Relaxed structures: P4/nmm ZrSiSe(001) on Fm-3m Cu(100)

5 cells of ZrSiSe(001) on 10 of Cu(100), with [2-10] along [01-2]; the film is strained by −1.1% and −1.1% in the plane and +1.7% along its normal. The learned potential PET-MAD placed the film on the substrate, for up to three pairs of terminations. DFT then relaxed up to 6 Å on each side of the interface, with the rest of the substrate held and the rest of the film rigid, and the same atoms of each slab alone.

The interface (70 Cu, 20 Se, 20 Si and 20 Zr atoms), relaxed in r2SCAN+rVV10:
130
Lattice="2.5239 7.5718 0 -7.5718 2.5239 0 0 0 40.96" pbc="T T F"
Cu -5.048 2.523 6.552
Cu -2.524 2.523 6.552
Cu 0 2.523 6.552
Cu -5.048 5.047 6.552
Cu -2.524 5.047 6.552
Cu 0 5.047 6.552
Cu -5.048 7.571 6.552
Cu -2.524 7.57 6.552
Cu 0 7.57 6.552
Cu 2.524 7.571 6.552
Cu -1.263 1.261 8.27
Cu -6.311 3.785 8.27
Cu -3.787 3.785 8.27
Cu -1.263 3.784 8.27
Cu 1.261 3.784 8.27
Cu -3.787 6.308 8.27
Cu -1.263 6.308 8.27
Cu 1.261 6.308 8.27
Cu -3.787 8.832 8.27
Cu -1.263 8.832 8.27
Cu 0.001 0.001 10.048
Cu -5.047 2.525 10.048
Cu -2.523 2.525 10.048
Cu 0.001 2.525 10.048
Cu -5.047 5.049 10.048
Cu -2.523 5.049 10.048
Cu 0.001 5.049 10.048
Cu -5.047 7.573 10.048
Cu -2.523 7.573 10.048
Cu 0.001 7.573 10.048
Cu -3.786 1.262 11.801
Cu -1.262 1.262 11.801
Cu -6.31 3.786 11.801
Cu -3.786 3.786 11.801
Cu -1.262 3.786 11.801
Cu 1.262 3.786 11.801
Cu -3.786 6.31 11.801
Cu -1.262 6.31 11.801
Cu 1.262 6.31 11.801
Cu -3.786 8.834 11.801
Cu -0.003 0.004 13.615
Cu -5.043 2.525 13.617
Cu -2.524 2.526 13.634
Cu -0.003 2.526 13.63
Cu -5.049 5.048 13.618
Cu -2.524 5.046 13.635
Cu -0.004 5.048 13.631
Cu -5.053 7.568 13.615
Cu -2.522 7.566 13.617
Cu -0.002 7.573 13.618
Cu -6.303 3.784 15.445
Cu -3.8 6.311 15.448
Cu 1.262 6.319 15.444
Cu -3.787 8.831 15.423
Cu -1.263 1.246 15.452
Cu -3.809 3.785 15.457
Cu -1.26 3.786 15.458
Cu -6.298 6.307 15.451
Cu -1.262 6.33 15.457
Cu -1.265 8.821 15.45
Cu -5.047 2.536 17.231
Cu -2.535 2.546 17.202
Cu -0.028 2.515 17.215
Cu 0 5.027 17.209
Cu -2.511 5.052 17.198
Cu -5.05 7.559 17.219
Cu -2.514 7.569 17.237
Cu 2.512 7.571 17.215
Cu -5.051 5.049 17.299
Cu 0 7.574 17.301
Se -3.644 8.876 19.319
Se -6.674 4.834 19.442
Se 0.387 5.837 19.446
Se -2.642 1.799 19.467
Se -3.14 5.338 19.475
Zr -0.61 0.285 20.555
Zr -4.662 3.308 20.558
Zr -1.122 3.822 20.564
Zr -5.161 6.861 20.556
Zr -1.638 7.358 20.56
Si -4.408 1.549 22.69
Si -0.87 2.054 22.693
Si -6.424 3.063 22.688
Si -2.892 3.568 22.695
Si 0.642 4.076 22.693
Si -4.912 5.084 22.69
Si -1.378 5.589 22.695
Si -3.398 7.105 22.69
Si 0.138 7.608 22.69
Si -5.414 8.619 22.688
Zr -2.639 1.803 24.856
Zr -6.677 4.832 24.856
Zr -3.144 5.336 24.856
Zr 0.39 5.841 24.856
Zr -3.649 8.87 24.856
Se -0.62 0.288 25.916
Se -4.658 3.317 25.916
Se -1.125 3.822 25.916
Se -5.163 6.851 25.916
Se -1.63 7.355 25.916
Se -2.639 1.804 28.148
Se -6.677 4.833 28.148
Se -3.144 5.338 28.148
Se 0.39 5.842 28.148
Se -3.649 8.871 28.148
Zr -0.62 0.289 29.209
Zr -4.658 3.318 29.209
Zr -1.125 3.823 29.209
Zr -5.163 6.851 29.209
Zr -1.63 7.356 29.209
Si -4.406 1.55 31.367
Si -0.872 2.055 31.367
Si -6.425 3.065 31.368
Si -2.892 3.57 31.368
Si 0.642 4.075 31.368
Si -4.911 5.083 31.367
Si -1.377 5.588 31.367
Si -3.396 7.103 31.368
Si 0.137 7.608 31.368
Si -5.416 8.617 31.367
Zr -2.635 1.803 33.517
Zr -6.673 4.832 33.517
Zr -3.14 5.337 33.517
Zr 0.394 5.841 33.517
Zr -3.645 8.87 33.517
Se -0.615 0.289 34.669
Se -4.654 3.318 34.669
Se -1.12 3.823 34.669
Se -5.159 6.851 34.669
Se -1.625 7.356 34.669

The strained slab of P4/nmm ZrSiSe(001) alone (20 Se, 20 Si and 20 Zr atoms), relaxed in r2SCAN+rVV10:
60
Lattice="2.5239 7.5718 0 -7.5718 2.5239 0 0 0 28.8" pbc="T T F"
Se -2.65 1.801 6.766
Se -6.688 4.829 6.766
Se -3.154 5.334 6.766
Se 0.379 5.839 6.766
Se -3.659 8.868 6.766
Zr -0.63 0.286 7.911
Zr -4.669 3.315 7.911
Zr -1.135 3.82 7.911
Zr -5.173 6.848 7.91
Zr -1.64 7.353 7.911
Si -4.416 1.548 10.066
Si -0.883 2.052 10.066
Si -6.435 3.062 10.066
Si -2.902 3.566 10.066
Si 0.632 4.071 10.066
Si -4.921 5.081 10.066
Si -1.387 5.586 10.067
Si -3.407 7.1 10.066
Si 0.127 7.605 10.066
Si -5.426 8.615 10.066
Zr -2.649 1.799 12.226
Zr -6.687 4.828 12.226
Zr -3.154 5.332 12.226
Zr 0.38 5.837 12.226
Zr -3.659 8.866 12.226
Se -0.63 0.285 13.286
Se -4.668 3.313 13.286
Se -1.135 3.818 13.286
Se -5.173 6.847 13.286
Se -1.64 7.352 13.286
Se -2.649 1.8 15.519
Se -6.688 4.829 15.519
Se -3.154 5.334 15.519
Se 0.38 5.838 15.519
Se -3.659 8.867 15.519
Zr -0.63 0.285 16.579
Zr -4.668 3.314 16.579
Zr -1.135 3.819 16.579
Zr -5.173 6.848 16.579
Zr -1.64 7.352 16.579
Si -4.416 1.546 18.737
Si -0.882 2.051 18.737
Si -6.435 3.061 18.738
Si -2.902 3.566 18.738
Si 0.632 4.071 18.738
Si -4.921 5.079 18.737
Si -1.387 5.584 18.737
Si -3.406 7.099 18.738
Si 0.127 7.604 18.738
Si -5.426 8.613 18.737
Zr -2.645 1.799 20.887
Zr -6.683 4.828 20.887
Zr -3.15 5.333 20.887
Zr 0.384 5.837 20.887
Zr -3.655 8.866 20.887
Se -0.625 0.285 22.039
Se -4.664 3.314 22.039
Se -1.13 3.819 22.039
Se -5.168 6.847 22.039
Se -1.635 7.352 22.039
